Relaxed structures from a DFT study of these cases:
- an O vacancy with added H near the interface of amorphous HfO2 on amorphous Al2O3
- an O vacancy near the interface of amorphous HfO2 on amorphous Al2O3

They can include metastable forms and reference structures, such as a clean host or a free molecule. Learned potentials proposed many of the starting structures, and made any amorphous part.

A periodic cell (Al52HHf40O157, charge +2, net moment 1 μB), relaxed in HSE06:
250
Lattice="11 0 0 0 11 0 0 0 23.3476" pbc="T T T"
Al 3.303 7.18 0.048
O 0.753 4.53 0.167
Hf 0.049 6.567 0.266
Hf 1.187 9.519 0.335
Hf 4.696 2.299 0.436
O 2.416 0.186 0.536
O 9.671 3.094 0.527
O 3.76 5.473 0.547
O 7.107 7.258 0.635
Hf 8.168 1.852 0.788
Hf 4.511 10.007 0.996
Hf 8.053 8.949 1.055
O 1.721 7.633 1.22
O 10.035 8.237 1.155
O 4.408 7.837 1.362
O 8.579 10.991 1.458
O 7.474 5 1.603
O 0.985 1.954 1.677
Hf 5.381 5.828 1.832
O 6.317 9.825 1.801
O 5.069 3.753 1.949
O 4.409 1.136 2.006
O 10.187 5.645 2.024
Hf 0.062 3.772 2.142
O 0.855 9.93 2.336
O 7.076 1.774 2.623
Hf 2.337 0.722 2.735
O 3.418 9.928 2.686
O 1.656 4.426 3.017
Hf 2.911 7.998 3.124
Hf 10.662 8.412 3.129
O 8.465 9.066 3.151
Hf 8.467 5.308 3.338
Hf 7.404 10.899 3.34
O 3.937 6.288 3.363
O 9.546 3.515 3.544
O 6.603 6.494 3.489
Hf 5.301 2.61 3.644
O 1.162 7.259 3.776
O 3.49 1.801 4.129
O 9.468 7.025 4.17
O 7.079 3.986 4.316
O 1.26 0.862 4.428
O 8.968 0.578 4.486
O 4.523 4.216 4.566
Hf 2.638 5.084 4.55
Hf 7.523 7.981 4.73
O 6.351 9.768 4.695
Hf 8.392 2.524 5.026
O 3.283 8.45 5.048
O 10.78 9.185 5
O 6.458 1.595 5.182
Hf 10.768 0.138 5.477
Hf 5.811 5.579 5.452
O 1.874 3.508 5.559
O 7.847 6.033 5.606
O 5.814 7.578 5.87
Hf 2.626 1.619 6.045
Hf 10.712 7.22 6.029
Hf 4.718 9.306 6.033
O 10.202 5.151 6.121
O 1.496 6.07 6.06
O 4.176 0.265 6.189
O 10.336 2.086 6.174
O 8.541 8.686 6.241
O 3.946 5.652 6.593
O 1.423 0.057 6.821
O 4.313 2.791 6.823
O 8.216 3.229 6.869
Hf 0.731 4.176 7.064
Hf 5.681 1.316 7.225
O 6.389 5.04 7.346
O 1.046 8.226 7.332
Hf 8.501 5.181 7.385
O 9.931 10.676 7.44
O 7.747 0.894 7.548
Hf 2.705 6.974 7.592
Hf 7.959 9.9 7.616
O 5.919 10.182 7.7
O 9.685 6.992 7.792
O 1.733 2.495 7.876
O 3.783 8.708 7.901
Hf 9.48 1.829 8.051
Hf 4.754 4.232 8.157
O 10.13 3.85 8.424
O 1.668 5.384 8.45
Hf 0.696 9.984 8.361
O 4.07 0.994 8.842
O 6.011 2.717 8.834
O 4.17 6.012 9.245
O 0.06 0.886 9.391
O 8.355 5.571 9.431
O 8.447 9.26 9.39
Hf 4.359 10.079 9.423
Hf 2.192 1.762 9.717
O 3.604 3.522 9.739
O 2.175 10.45 9.698
Hf 9.475 7.358 9.804
O 0.098 8.659 9.898
O 8.898 2.172 9.968
O 5.816 8.571 10.014
Hf 2.439 5.17 10.289
O 2.356 7.276 10.296
O 5.921 0.096 10.444
Hf 9.429 4.091 10.409
O 1.241 3.594 10.52
Hf 5.374 2.074 10.691
Hf 4.491 7.356 10.817
O 10.484 5.913 10.923
Hf 7.296 9.677 11.071
O 3.674 9.165 11.234
Hf 10.186 0.964 11.304
O 3.591 1.508 11.336
H 6.619 4.233 11.334
O 5.628 4.162 11.356
O 8.38 7.817 11.446
Hf 1.538 8.99 11.383
O 8.294 0.302 11.756
O 1.182 1.432 11.761
O 10.181 2.995 12.008
O 3.487 5.78 12.126
O 10.937 10.14 12.066
Al 0.934 3.235 12.225
O 5.93 6.731 12.182
O 6.354 1.951 12.598
Al 10.714 6.179 12.652
Al 2.672 1.188 12.833
Al 5.225 5.229 12.775
O 1.017 7.444 12.784
Al 7.478 7.308 12.913
O 0.875 4.888 13.028
O 6.984 9.112 12.988
O 2.085 10.367 13.242
Al 8.022 1.343 13.261
O 9.007 6.029 13.342
O 2.26 2.923 13.414
Al 2.48 6.591 13.529
O 9.848 0.862 13.576
O 4.148 0.624 13.738
Al 0.284 10.679 13.832
O 6.544 4.526 13.874
O 3.464 8.052 13.939
Al 5.58 1.508 14.132
Al 8.277 4.54 14.134
O 8.591 2.824 14.208
Al 3.557 9.938 14.28
O 4.525 5.664 14.424
O 6.997 0.471 14.518
Al 6.825 9.708 14.633
Al 1.576 4.068 14.711
O 6.811 7.243 14.703
O 0.871 1.172 14.88
Al 10.206 2.137 14.864
Al 4.887 7.47 14.932
O 2.047 5.804 15.082
O 5.157 9.371 15.115
O 10.738 9.655 15.176
O 10.827 3.848 15.253
Al 5.486 4.465 15.302
O 5.263 2.684 15.483
O 8.16 9.194 15.675
O 8.406 5.167 15.838
O 3.069 10.734 15.827
Al 8.163 7.362 15.938
O 2.389 3.147 16.021
Al 2.18 1.296 16.058
O 9.948 7.085 16.128
O 9.618 1.239 16.274
Al 10.248 5.195 16.423
Al 9.286 10.432 16.365
Al 0.035 8.469 16.47
O 4.282 7.204 16.586
Al 2.329 6.266 16.815
O 5.872 4.868 16.971
O 1.606 7.927 17.142
Al 4.225 10.325 17.141
Al 5.545 2.307 17.268
O 0.73 5.522 17.324
O 7.263 2.85 17.421
Al 7.658 4.683 17.417
O 5.363 0.623 17.543
O 7.321 7.119 17.488
O 8.018 0.014 17.623
Al 8.554 1.677 17.583
O 10.351 9.711 17.611
O 2.537 1.5 17.76
Al 2.561 3.345 17.803
Al 5.558 7.55 17.765
O 9.588 4.41 17.945
O 3.189 5.133 17.911
O 5.444 9.263 17.925
O 2.871 10.062 18.282
O 4.418 3.127 18.445
Al 4.885 4.943 18.513
Al 6.725 10.337 18.6
Al 2.037 8.631 18.722
O 1.156 3.525 18.916
Al 0.183 5.038 19.007
O 7.63 5.144 19.139
O 9.169 2.068 19.156
O 5.278 6.572 19.17
Al 10.656 10.384 19.233
Al 2.63 0.512 19.319
Al 7.959 7.024 19.288
O 7.526 8.916 19.433
O 9.672 6.957 19.522
O 0.808 0.657 19.558
Al 8.83 3.853 19.627
O 0.623 8.998 19.7
O 1.088 6.275 19.962
O 3.022 7.931 19.97
O 6.67 0.446 20.096
Al 0.94 2.334 20.208
O 2.7 2.018 20.31
O 5.319 4.449 20.3
Al 3.935 3.222 20.448
O 9.412 10.772 20.386
Al 8.245 1.274 20.52
O 10.299 4.226 20.55
Al 10.959 7.565 20.483
O 3.75 10.669 20.568
Al 2.661 6.333 20.809
O 7.819 3.039 20.852
Al 5.71 6.124 20.995
O 7.221 7.056 20.994
O 2.948 4.559 21.144
Al 7.212 8.802 21.156
Al 3.954 8.904 21.162
Al 5.268 0.319 21.273
O 5.044 2.265 21.455
Al 6.379 3.51 21.646
O 5.628 9.409 21.553
O 4.304 6.989 21.731
O 0.469 2.431 21.932
Al 9.535 10.643 22.13
O 0.065 8.096 22.19
O 8.484 1.036 22.3
Al 10.384 3.89 22.369
O 6.412 5.126 22.401
O 8.359 9.335 22.417
O 1.93 6.375 22.462
O 9.448 5.551 22.728
O 3.108 8.982 22.808
Al 2.505 4.589 22.926
O 0.075 10.96 22.875
O 5.174 0.407 23.051
O 2.828 2.826 23.243
Al 1.353 1.581 23.286
O 6.622 2.75 23.3
Al 7.785 5.74 23.342

A periodic cell (Al52HHf40O157, charge +2, net moment 1 μB), relaxed in HSE06:
250
Lattice="11 0 0 0 11 0 0 0 23.3476" pbc="T T T"
Al 3.312 7.175 0.025
O 0.761 4.525 0.151
Hf 0.066 6.562 0.231
Hf 1.195 9.498 0.35
Hf 4.705 2.32 0.439
O 9.684 3.091 0.522
O 3.777 5.468 0.53
O 2.425 0.172 0.56
O 7.133 7.26 0.65
Hf 8.181 1.851 0.807
Hf 4.531 10.007 0.969
Hf 8.089 8.944 1.074
O 1.754 7.604 1.18
O 10.086 8.248 1.152
O 4.423 7.845 1.334
O 8.592 10.987 1.482
O 7.492 4.992 1.594
O 0.987 1.937 1.683
Hf 5.38 5.833 1.833
O 6.332 9.824 1.797
O 4.431 1.17 2.011
O 5.091 3.77 1.955
O 10.214 5.674 2.033
Hf 0.076 3.769 2.122
O 0.938 9.812 2.386
Hf 2.367 0.72 2.74
O 7.106 1.777 2.665
O 3.492 9.953 2.689
O 1.682 4.403 2.976
Hf 2.93 8.029 3.081
Hf 10.714 8.259 3.139
O 8.46 9.015 3.162
Hf 8.46 5.279 3.321
O 3.951 6.314 3.332
Hf 7.402 10.874 3.343
O 9.553 3.5 3.529
O 6.626 6.469 3.521
Hf 5.293 2.633 3.66
O 1.25 7.124 3.704
O 3.477 1.832 4.118
O 9.454 6.964 4.213
O 7.096 3.994 4.347
O 1.269 0.827 4.43
O 8.963 0.536 4.487
Hf 2.593 5.167 4.501
O 4.51 4.261 4.55
Hf 7.506 7.953 4.748
O 6.402 9.755 4.763
Hf 8.39 2.495 5.012
O 3.251 8.455 5.023
O 10.81 9.106 4.978
O 6.449 1.603 5.199
Hf 10.77 0.076 5.449
O 1.88 3.53 5.501
Hf 5.78 5.568 5.518
O 7.798 6.048 5.744
O 5.774 7.573 5.87
Hf 2.616 1.621 6.037
Hf 4.669 9.3 6.044
O 4.175 0.261 6.087
O 10.294 2.036 6.141
O 1.418 6.088 6.057
Hf 10.524 7.22 6.141
O 10.12 5.154 6.186
O 8.609 8.602 6.268
O 3.895 5.66 6.614
O 1.393 0.041 6.833
O 4.292 2.795 6.796
O 8.192 3.185 6.885
Hf 0.741 4.201 6.984
Hf 5.635 1.292 7.22
O 6.316 4.998 7.439
O 0.921 8.191 7.387
O 9.89 10.64 7.413
Hf 8.418 5.109 7.467
O 7.704 0.853 7.584
Hf 2.636 6.977 7.611
Hf 7.911 9.859 7.599
O 5.872 10.164 7.698
O 1.706 2.521 7.83
O 9.542 6.915 7.929
O 3.713 8.724 7.896
Hf 9.454 1.772 8.021
Hf 4.647 4.193 8.2
O 10.197 3.787 8.357
O 1.61 5.373 8.441
Hf 0.654 9.969 8.364
O 3.875 0.904 8.63
O 5.873 2.651 8.87
O 4.09 5.994 9.25
O 0.02 0.861 9.36
O 8.382 9.271 9.392
Hf 4.302 10.111 9.45
Hf 2.177 1.713 9.637
O 8.38 5.356 9.618
O 2.113 10.412 9.726
O 3.454 3.529 9.804
O 8.925 2.235 9.944
Hf 9.444 7.383 9.894
O 0.011 8.685 9.947
O 5.773 8.592 10.009
O 2.297 7.314 10.2
Hf 9.797 4.054 10.286
Hf 2.318 5.226 10.315
O 5.873 0.158 10.419
O 0.988 3.688 10.484
H 6.625 4.723 10.666
Hf 5.397 2.192 10.825
Hf 4.46 7.342 10.801
O 10.575 5.991 10.937
O 5.843 4.318 11.077
Hf 7.216 9.726 11.067
O 3.606 1.374 11.202
Hf 10.181 0.931 11.297
O 3.635 9.139 11.252
Hf 1.52 8.987 11.398
O 8.309 7.841 11.482
O 1.206 1.457 11.653
O 8.301 0.295 11.759
O 10.13 2.945 12.017
O 3.442 5.834 12.076
O 10.952 10.156 12.101
Al 0.896 3.194 12.227
O 5.886 6.691 12.161
O 6.491 2.035 12.565
Al 2.723 1.189 12.745
Al 5.224 5.078 12.686
Al 10.76 6.176 12.694
O 1.084 7.427 12.81
Al 7.373 7.337 12.92
O 0.855 4.83 13.023
O 6.862 9.151 12.984
O 2.101 10.433 13.243
Al 8.081 1.371 13.281
O 9.042 5.979 13.31
O 2.201 2.851 13.403
O 4.23 0.637 13.634
O 9.872 0.882 13.585
Al 2.609 6.627 13.567
O 6.591 4.581 13.869
Al 0.309 10.714 13.87
O 3.518 8.134 13.957
Al 5.588 1.634 14.066
O 8.626 2.858 14.227
Al 8.307 4.572 14.192
Al 3.597 10.004 14.259
O 4.525 5.75 14.372
O 6.989 0.542 14.492
Al 6.815 9.789 14.634
Al 1.581 4.075 14.687
O 6.826 7.277 14.706
O 0.844 1.185 14.948
Al 10.223 2.16 14.9
Al 4.919 7.508 14.946
O 2.056 5.817 15.069
Al 5.448 4.499 15.243
O 5.172 9.442 15.211
O 10.755 9.667 15.183
O 10.842 3.871 15.278
O 5.279 2.714 15.484
O 8.165 9.243 15.645
O 3.121 10.823 15.785
O 8.432 5.204 15.868
Al 8.177 7.413 15.945
O 2.414 3.184 16.004
Al 2.2 1.34 16.052
O 9.959 7.115 16.128
O 9.595 1.254 16.281
Al 10.263 5.217 16.443
Al 9.296 10.451 16.377
Al 0.054 8.488 16.474
O 4.302 7.234 16.591
Al 2.336 6.279 16.808
O 5.876 4.898 16.932
O 1.627 7.943 17.127
Al 4.297 10.322 17.066
Al 5.556 2.321 17.251
O 0.748 5.541 17.33
O 7.269 2.872 17.43
Al 7.65 4.697 17.411
O 5.391 0.638 17.542
O 7.338 7.163 17.491
O 8.032 0.016 17.644
Al 8.546 1.685 17.6
O 10.361 9.723 17.615
O 2.553 1.538 17.751
Al 2.578 3.374 17.793
Al 5.574 7.571 17.775
O 3.207 5.156 17.904
O 9.618 4.421 17.96
O 5.469 9.278 17.955
O 2.919 10.08 18.221
O 4.437 3.149 18.433
Al 4.907 4.959 18.491
Al 6.74 10.349 18.626
Al 2.083 8.66 18.695
O 1.186 3.535 18.924
Al 0.203 5.037 19.011
O 7.645 5.165 19.128
O 9.176 2.081 19.163
O 5.3 6.578 19.168
Al 10.685 10.396 19.234
Al 2.676 0.519 19.278
Al 7.975 7.048 19.294
O 0.849 0.659 19.54
O 9.687 6.988 19.522
O 7.543 8.931 19.464
Al 8.847 3.87 19.624
O 0.666 9.012 19.682
O 3.05 7.938 19.947
O 1.107 6.283 19.951
O 6.694 0.46 20.116
Al 0.988 2.325 20.203
O 2.744 2.012 20.299
O 5.353 4.453 20.288
Al 3.97 3.227 20.425
O 9.451 10.791 20.398
Al 8.272 1.288 20.538
Al 10.99 7.583 20.461
O 3.784 10.665 20.541
O 10.313 4.247 20.551
Al 2.683 6.334 20.784
O 7.856 3.059 20.876
Al 5.726 6.123 20.989
O 7.237 7.056 21.006
O 2.976 4.557 21.126
Al 7.224 8.803 21.184
Al 3.972 8.909 21.15
Al 5.282 0.332 21.274
O 5.068 2.279 21.454
O 5.64 9.415 21.587
Al 6.401 3.515 21.652
O 4.317 6.991 21.717
O 0.485 2.421 21.92
Al 9.556 10.645 22.14
O 0.085 8.1 22.175
O 8.5 1.034 22.319
Al 10.393 3.88 22.356
O 6.414 5.129 22.408
O 1.943 6.361 22.435
O 8.385 9.335 22.431
O 9.455 5.547 22.73
O 3.109 8.985 22.79
Al 2.517 4.583 22.905
O 0.089 10.961 22.905
O 5.174 0.429 23.05
O 2.83 2.82 23.242
Al 1.355 1.564 23.291
O 6.642 2.75 23.311
Al 7.793 5.746 23.335

A periodic cell (Al52HHf40O157, charge +1), relaxed in HSE06:
250
Lattice="11 0 0 0 11 0 0 0 23.3476" pbc="T T T"
Al 7.791 5.747 -0.001
Al 3.315 7.179 0.048
O 0.762 4.533 0.161
Hf 0.055 6.573 0.245
Hf 4.7 2.298 0.448
Hf 1.182 9.527 0.358
O 2.407 0.194 0.529
O 9.679 3.101 0.529
O 3.767 5.47 0.543
O 7.132 7.27 0.624
Hf 8.172 1.86 0.796
Hf 4.527 10.006 0.99
O 10.063 8.249 1.139
Hf 8.079 8.959 1.069
O 1.705 7.627 1.239
O 4.421 7.825 1.359
O 8.582 10.995 1.434
O 7.485 4.999 1.601
O 0.994 1.966 1.678
Hf 5.389 5.815 1.842
O 6.325 9.819 1.806
O 4.418 1.119 1.998
O 5.074 3.747 1.957
O 10.221 5.676 2.025
Hf 0.086 3.789 2.15
O 0.853 9.911 2.352
O 7.072 1.769 2.602
O 3.409 9.92 2.647
Hf 2.347 0.722 2.733
O 1.658 4.421 3.066
Hf 2.949 7.985 3.123
Hf 10.717 8.314 3.118
O 8.492 9.056 3.144
Hf 8.471 5.297 3.351
O 3.967 6.274 3.368
Hf 7.395 10.897 3.356
O 9.558 3.51 3.525
O 6.625 6.498 3.476
Hf 5.312 2.614 3.671
O 1.232 7.177 3.826
O 3.483 1.818 4.105
O 9.502 6.998 4.17
O 7.09 3.967 4.304
O 9.002 0.542 4.428
O 1.286 0.834 4.431
O 4.523 4.228 4.577
Hf 2.632 5.113 4.604
Hf 7.567 7.981 4.729
O 6.399 9.747 4.718
Hf 8.421 2.483 5.005
O 3.331 8.482 4.995
O 10.828 9.12 4.979
O 6.501 1.544 5.125
Hf 10.784 0.082 5.448
Hf 5.826 5.59 5.43
O 1.921 3.512 5.603
O 7.886 6.01 5.566
O 5.875 7.572 5.88
Hf 2.653 1.569 6.043
O 4.22 0.22 6.082
O 10.316 2.008 6.118
O 10.268 5.128 6.133
Hf 10.762 7.182 6.051
Hf 4.731 9.266 6.077
O 1.532 6.052 6.19
O 8.585 8.654 6.252
O 4.011 5.703 6.632
O 4.34 2.724 6.745
O 8.273 3.208 6.842
O 1.438 10.974 6.801
Hf 5.672 1.258 7.247
Hf 0.827 4.168 7.157
O 6.435 4.938 7.251
Hf 8.541 5.159 7.335
O 1.074 8.191 7.386
O 9.944 10.644 7.412
O 7.767 0.877 7.493
Hf 7.967 9.887 7.603
O 5.94 10.161 7.707
O 1.66 2.388 7.829
Hf 2.692 6.95 7.797
O 9.729 6.968 7.803
O 3.833 8.675 7.944
Hf 9.504 1.815 8.013
Hf 4.763 4.211 8.053
Hf 0.68 9.956 8.345
O 10.151 3.839 8.447
O 2.045 5.102 8.488
O 3.949 0.852 8.624
O 6.014 2.665 8.839
O 0.033 0.856 9.374
O 8.286 5.595 9.355
O 4.553 5.784 9.431
O 8.447 9.286 9.396
O 3.681 3.257 9.537
Hf 4.334 10.104 9.493
Hf 2.19 1.7 9.669
O 2.117 10.406 9.725
Hf 9.415 7.339 9.809
O 8.858 2.134 9.919
O 0.099 8.587 9.915
O 2.535 7.104 9.969
O 5.826 8.623 10.039
O 5.877 0.148 10.45
Hf 9.241 4.082 10.392
Hf 2.871 4.929 10.451
O 1.44 3.571 10.564
Hf 5.33 2.243 10.759
Hf 4.548 7.342 10.787
O 10.327 5.867 10.935
Hf 7.265 9.74 11.068
O 3.588 1.328 11.235
O 3.586 9.083 11.248
Hf 10.162 0.99 11.268
H 7.663 4.075 11.446
Hf 1.465 9.016 11.376
O 8.34 7.859 11.457
O 1.155 1.423 11.741
O 4.636 3.988 11.681
O 8.28 0.335 11.777
O 10.177 3.017 11.894
O 10.919 10.155 12.067
Al 0.916 3.237 12.198
O 3.391 6.084 12.201
O 5.94 6.627 12.153
O 6.356 2.028 12.61
Al 10.659 6.148 12.632
O 0.948 7.452 12.738
Al 2.674 1.194 12.769
Al 5.116 5.211 12.824
Al 7.423 7.316 12.897
O 6.874 9.126 12.976
O 0.788 4.854 13.054
Al 8.01 1.396 13.252
O 8.946 6.048 13.348
O 2.057 10.419 13.257
O 2.215 2.902 13.411
O 9.85 0.922 13.558
Al 2.42 6.739 13.572
O 4.15 0.656 13.708
Al 0.269 10.736 13.838
O 6.476 4.53 13.898
Al 5.564 1.564 14.123
Al 8.204 4.575 14.126
O 3.407 8.154 14.065
O 8.596 2.878 14.179
Al 3.527 10.008 14.299
O 6.98 0.51 14.502
O 4.484 5.717 14.483
Al 6.79 9.744 14.625
Al 1.537 4.102 14.682
O 6.76 7.285 14.71
O 0.822 1.202 14.934
Al 10.189 2.174 14.876
Al 4.848 7.51 14.987
O 1.983 5.861 15.076
O 5.135 9.45 15.213
O 10.713 9.683 15.165
O 10.808 3.868 15.291
Al 5.436 4.491 15.328
O 5.226 2.706 15.501
O 8.136 9.221 15.654
O 8.37 5.197 15.839
O 3.062 10.812 15.827
Al 8.133 7.384 15.929
O 2.373 3.209 16.012
Al 2.166 1.355 16.053
O 9.921 7.111 16.125
O 9.554 1.262 16.255
Al 10.22 5.215 16.426
Al 9.26 10.455 16.352
Al 0.01 8.497 16.461
O 4.265 7.253 16.64
Al 2.281 6.287 16.819
O 5.851 4.899 16.989
O 1.582 7.955 17.135
Al 4.266 10.316 17.081
Al 5.514 2.321 17.275
O 0.694 5.552 17.342
O 7.231 2.869 17.43
Al 7.637 4.7 17.421
O 5.349 0.64 17.545
O 7.316 7.146 17.498
O 8.002 0.021 17.63
Al 8.518 1.691 17.584
O 10.328 9.738 17.601
O 2.51 1.551 17.756
Al 2.531 3.387 17.801
Al 5.558 7.572 17.798
O 9.557 4.419 17.94
O 3.167 5.166 17.91
O 5.454 9.281 17.967
O 2.897 10.082 18.247
O 4.395 3.156 18.45
Al 4.862 4.967 18.521
Al 6.735 10.338 18.627
Al 2.051 8.664 18.703
O 1.136 3.554 18.927
Al 0.152 5.068 19.025
O 9.157 2.078 19.148
O 7.619 5.164 19.144
O 5.267 6.585 19.19
Al 10.652 10.403 19.223
Al 2.642 0.529 19.288
Al 7.972 7.034 19.293
O 0.815 0.666 19.541
O 9.691 6.939 19.509
O 7.555 8.924 19.452
Al 8.814 3.862 19.623
O 0.622 9.012 19.672
O 1.091 6.283 19.974
O 3.013 7.95 19.967
O 6.672 0.453 20.104
Al 0.946 2.338 20.2
O 2.702 2.025 20.301
O 5.316 4.458 20.305
Al 3.934 3.23 20.442
O 9.42 10.79 20.388
Al 8.246 1.286 20.523
Al 10.969 7.583 20.469
O 10.275 4.239 20.553
O 3.745 10.677 20.561
O 7.803 3.046 20.842
Al 2.665 6.346 20.809
Al 5.716 6.129 21
O 7.229 7.06 20.996
O 2.947 4.567 21.139
Al 7.216 8.804 21.173
Al 3.947 8.917 21.163
Al 5.261 0.33 21.269
O 5.041 2.27 21.447
O 5.625 9.412 21.546
Al 6.373 3.515 21.65
O 4.304 6.995 21.727
O 0.472 2.438 21.923
Al 9.534 10.658 22.136
O 0.069 8.101 22.172
O 8.49 1.056 22.296
Al 10.383 3.891 22.372
O 6.416 5.132 22.404
O 8.366 9.346 22.417
O 1.939 6.385 22.465
O 9.451 5.552 22.729
O 3.109 8.98 22.816
Al 2.512 4.59 22.922
O 0.075 10.966 22.88
O 5.176 0.411 23.043
O 2.834 2.829 23.239
Al 1.351 1.586 23.286
O 6.622 2.751 23.295
